Relaxed structures: P42/mnm ZnF2(100) on Cmcm Ta3N5(001)

4 cells of ZnF2(100) on 3 of Ta3N5(001), with [011] along [1-10]; the film is strained by +4.4% and −2.8% in the plane and −0.9% along its normal. The learned potential PET-MAD placed the film on the substrate, for up to three pairs of terminations. DFT then relaxed up to 6 Å on each side of the interface, with the rest of the substrate held and the rest of the film rigid, and the same atoms of each slab alone.

The interface (64 F, 75 N, 45 Ta and 32 Zn atoms), relaxed in r2SCAN+rVV10:
216
Lattice="-1.937 5.1202 0 -9.6851 -5.1202 0 0 0 57.6" pbc="T T F"
N -7.751 -3.101 6.59
N -5.814 2.02 6.59
N -1.94 2.02 6.59
Ta -9.688 -3.659 6.856
Ta -7.751 1.461 6.856
Ta -3.877 1.461 6.856
N -7.75 -0.303 7.313
N -3.876 -0.303 7.313
N -1.939 4.817 7.313
Ta -7.749 -1.88 8.416
Ta -3.875 -1.88 8.416
Ta -1.938 3.241 8.416
N -9.686 -2.613 8.525
N -5.812 -2.613 8.525
N -3.875 2.507 8.525
N -7.747 -0.463 9.924
N -3.873 -0.463 9.924
N -1.935 4.658 9.924
N -7.749 -3.133 10.327
N -5.812 1.987 10.327
N -1.938 1.987 10.327
Ta -9.683 -3.74 10.525
Ta -7.745 1.38 10.525
Ta -3.871 1.38 10.525
Ta -7.748 -1.369 11.738
Ta -3.874 -1.369 11.738
Ta -1.937 3.752 11.738
N -9.685 -1.963 11.878
N -5.811 -1.963 11.878
N -3.874 3.158 11.878
N -9.685 -4.639 12.345
N -7.748 0.482 12.345
N -3.874 0.482 12.345
Ta -9.685 -3.104 13.689
N -7.748 -2.426 13.689
Ta -7.748 2.016 13.689
Ta -3.874 2.016 13.689
N -5.811 2.694 13.689
N -1.937 2.694 13.689
N -9.685 -4.639 15.033
N -7.748 0.482 15.033
N -3.874 0.482 15.033
N -9.685 -1.963 15.5
N -5.811 -1.963 15.5
N -3.874 3.158 15.5
Ta -7.748 -1.369 15.64
Ta -3.874 -1.369 15.64
Ta -1.937 3.752 15.64
Ta -9.685 -3.752 16.874
Ta -7.748 1.368 16.874
Ta -3.874 1.368 16.874
N -7.748 -3.158 17.014
N -5.811 1.963 17.014
N -1.937 1.963 17.014
N -7.748 -0.482 17.481
N -3.874 -0.482 17.481
N -1.937 4.639 17.481
N -9.685 -2.694 18.825
N -5.811 -2.694 18.825
Ta -7.748 -2.016 18.825
Ta -3.874 -2.016 18.825
N -3.874 2.426 18.825
Ta -1.937 3.104 18.825
N -7.748 -0.482 20.169
N -3.874 -0.482 20.169
N -1.937 4.639 20.169
N -7.748 -3.158 20.636
N -5.811 1.963 20.636
N -1.937 1.963 20.636
Ta -9.685 -3.752 20.776
Ta -7.748 1.368 20.776
Ta -3.874 1.368 20.776
Ta -7.748 -1.369 22.01
Ta -3.874 -1.369 22.01
Ta -1.937 3.752 22.01
N -9.685 -1.963 22.15
N -5.811 -1.963 22.15
N -3.874 3.158 22.15
N -9.685 -4.639 22.617
N -7.748 0.482 22.617
N -3.874 0.482 22.617
Ta -9.685 -3.104 23.961
N -7.748 -2.426 23.961
Ta -7.748 2.016 23.961
Ta -3.874 2.016 23.961
N -5.811 2.694 23.961
N -1.937 2.694 23.961
N -9.685 -4.639 25.305
N -7.748 0.482 25.305
N -3.874 0.482 25.305
N -9.685 -1.963 25.772
N -5.811 -1.963 25.772
N -3.874 3.158 25.772
Ta -7.748 -1.369 25.912
Ta -3.874 -1.369 25.912
Ta -1.937 3.752 25.912
Ta -9.686 -3.764 27.135
Ta -7.745 1.411 27.101
Ta -3.869 1.378 27.132
N -7.737 -3.104 27.314
N -1.925 1.947 27.315
N -5.824 1.966 27.321
N -3.889 -0.477 27.712
N -1.936 4.633 27.727
N -7.781 -0.443 27.752
N -9.623 -2.69 29.125
N -5.856 -2.659 29.147
Ta -7.789 -1.863 29.122
N -3.87 2.497 29.115
Ta -3.835 -1.933 29.187
Ta -1.898 3.125 29.209
N -3.942 -0.371 30.321
N -11.395 -0.463 30.394
N -7.748 -0.283 30.439
N -1.913 1.817 30.822
Ta -9.661 -3.838 30.864
Ta -3.872 1.352 30.855
Ta -7.725 1.555 30.863
N -5.805 2.007 30.946
N -7.783 -3.066 31.142
Zn -7.736 -1.361 32.102
F -5.788 -1.771 32.521
F -9.89 -4.167 32.882
F -3.935 0.848 32.89
F -2.56 3.278 33.027
F -8.925 -0.461 33.339
Zn -10.798 -0.729 33.551
Zn -4.362 -0.966 33.683
Zn -2.236 1.614 33.988
F -6.038 2.453 34.439
F -2.494 -0.23 34.573
F -10.414 -2.474 34.756
F -7.587 -2.447 35.024
F -5.543 -0.163 35.07
F -11.321 -0.014 35.289
F -3.433 2.348 35.41
Zn -9.127 -3.285 36.038
Zn -5.285 1.694 36.037
Zn -7.168 -0.899 36.061
Zn -3.36 4.25 36.142
F -7.077 0.929 36.85
F -3.172 -1.586 36.962
F -8.926 -1.481 36.97
F -1.256 0.989 36.955
F -7.994 -4.088 37.492
F -6.014 -1.619 37.488
F -4.19 0.961 37.525
F -2.174 3.559 37.557
Zn -10.128 -0.836 38.391
Zn -4.317 -0.836 38.391
Zn -8.191 1.724 38.391
Zn -2.38 1.724 38.391
F -10.348 -2.635 39.305
F -8.411 -0.075 39.305
F -2.6 -0.075 39.305
F -6.474 2.485 39.305
F -7.443 -2.637 39.799
F -11.317 -0.077 39.799
F -5.506 -0.077 39.799
F -3.569 2.483 39.799
Zn -9.159 -3.398 40.712
Zn -7.222 -0.838 40.712
Zn -5.285 1.722 40.712
Zn -3.348 4.283 40.712
F -8.939 -1.598 41.626
F -3.128 -1.598 41.626
F -7.002 0.962 41.626
F -1.191 0.962 41.626
F -7.971 -4.157 42.12
F -6.034 -1.596 42.12
F -4.097 0.964 42.12
F -2.16 3.524 42.12
Zn -10.128 -0.836 43.033
Zn -4.317 -0.836 43.033
Zn -8.191 1.724 43.033
Zn -2.38 1.724 43.033
F -10.348 -2.635 43.947
F -8.411 -0.075 43.947
F -2.6 -0.075 43.947
F -6.474 2.485 43.947
F -7.443 -2.637 44.441
F -11.317 -0.077 44.441
F -5.506 -0.077 44.441
F -3.569 2.483 44.441
Zn -9.159 -3.398 45.354
Zn -7.222 -0.838 45.354
Zn -5.285 1.722 45.354
Zn -3.348 4.283 45.354
F -8.953 -1.591 46.248
F -3.142 -1.591 46.248
F -7.016 0.969 46.248
F -1.205 0.969 46.248
F -7.984 -4.144 46.786
F -6.046 -1.584 46.786
F -4.109 0.976 46.786
F -2.172 3.536 46.786
Zn -10.127 -0.842 47.676
Zn -4.316 -0.842 47.676
Zn -8.19 1.718 47.676
Zn -2.379 1.718 47.676
F -10.312 -2.679 48.547
F -8.375 -0.119 48.547
F -2.564 -0.119 48.547
F -6.438 2.441 48.547
F -7.326 -2.688 49.176
F -11.2 -0.128 49.176
F -5.389 -0.128 49.176
F -3.452 2.432 49.176
Zn -9.253 -3.43 50.048
Zn -7.316 -0.87 50.048
Zn -5.379 1.69 50.048
Zn -3.442 4.25 50.048
F -8.76 -1.841 50.99
F -6.823 0.719 50.99
F -1.012 0.719 50.99
F -4.886 3.279 50.99

The strained slab of P42/mnm ZnF2(100) alone (64 F and 32 Zn atoms), relaxed in r2SCAN+rVV10:
96
Lattice="-1.937 5.1202 0 -9.6851 -5.1202 0 0 0 32" pbc="T T F"
F -5.762 -1.642 6.897
F -9.638 0.919 6.898
F -3.825 0.918 6.897
F -1.888 3.478 6.897
Zn -6.264 -3.226 7.838
Zn -10.138 -0.666 7.838
Zn -4.326 -0.666 7.837
Zn -2.389 1.894 7.837
F -10.108 -2.485 8.691
F -8.17 0.075 8.691
F -2.359 0.075 8.691
F -6.232 2.635 8.69
F -7.301 -2.478 9.342
F -11.174 0.082 9.342
F -5.362 0.081 9.341
F -3.425 2.641 9.342
Zn -9.062 -3.197 10.205
Zn -7.124 -0.637 10.205
Zn -1.313 -0.637 10.205
Zn -5.187 1.923 10.205
F -8.858 -1.376 11.088
F -3.048 -1.376 11.088
F -6.921 1.184 11.089
F -1.112 1.184 11.087
F -7.892 -3.943 11.631
F -5.954 -1.383 11.631
F -4.016 1.176 11.63
F -2.08 3.736 11.63
Zn -6.157 -3.192 12.519
Zn -10.031 -0.632 12.519
Zn -4.22 -0.632 12.519
Zn -2.283 1.928 12.519
F -10.252 -2.432 13.433
F -8.315 0.128 13.433
F -2.504 0.128 13.433
F -6.378 2.688 13.433
F -7.347 -2.434 13.927
F -11.221 0.126 13.927
F -5.41 0.126 13.927
F -3.473 2.686 13.927
Zn -9.063 -3.194 14.84
Zn -7.126 -0.634 14.84
Zn -1.315 -0.634 14.84
Zn -5.189 1.926 14.84
F -8.843 -1.395 15.754
F -3.032 -1.395 15.754
F -6.906 1.165 15.754
F -1.095 1.165 15.754
F -7.874 -3.953 16.249
F -5.937 -1.393 16.249
F -4 1.167 16.249
F -2.063 3.727 16.249
Zn -6.157 -3.192 17.162
Zn -10.031 -0.632 17.162
Zn -4.22 -0.632 17.162
Zn -2.283 1.928 17.162
F -10.252 -2.432 18.075
F -8.315 0.128 18.075
F -2.504 0.128 18.075
F -6.378 2.688 18.075
F -7.347 -2.434 18.569
F -11.221 0.126 18.569
F -5.41 0.126 18.569
F -3.473 2.686 18.569
Zn -9.063 -3.194 19.483
Zn -7.126 -0.634 19.483
Zn -1.315 -0.634 19.483
Zn -5.189 1.926 19.483
F -8.857 -1.387 20.376
F -3.046 -1.387 20.376
F -6.92 1.173 20.376
F -1.109 1.173 20.376
F -7.887 -3.941 20.914
F -5.95 -1.381 20.914
F -4.013 1.179 20.914
F -2.076 3.739 20.914
Zn -6.156 -3.199 21.805
Zn -10.03 -0.639 21.805
Zn -4.219 -0.639 21.805
Zn -2.282 1.921 21.805
F -10.215 -2.476 22.675
F -8.278 0.085 22.675
F -2.467 0.085 22.675
F -6.341 2.645 22.675
F -7.229 -2.485 23.304
F -11.104 0.075 23.304
F -5.293 0.075 23.304
F -3.356 2.635 23.304
Zn -9.157 -3.227 24.176
Zn -7.22 -0.667 24.176
Zn -1.409 -0.667 24.176
Zn -5.283 1.893 24.176
F -8.663 -1.638 25.118
F -6.726 0.922 25.118
F -0.915 0.922 25.118
F -4.789 3.482 25.118
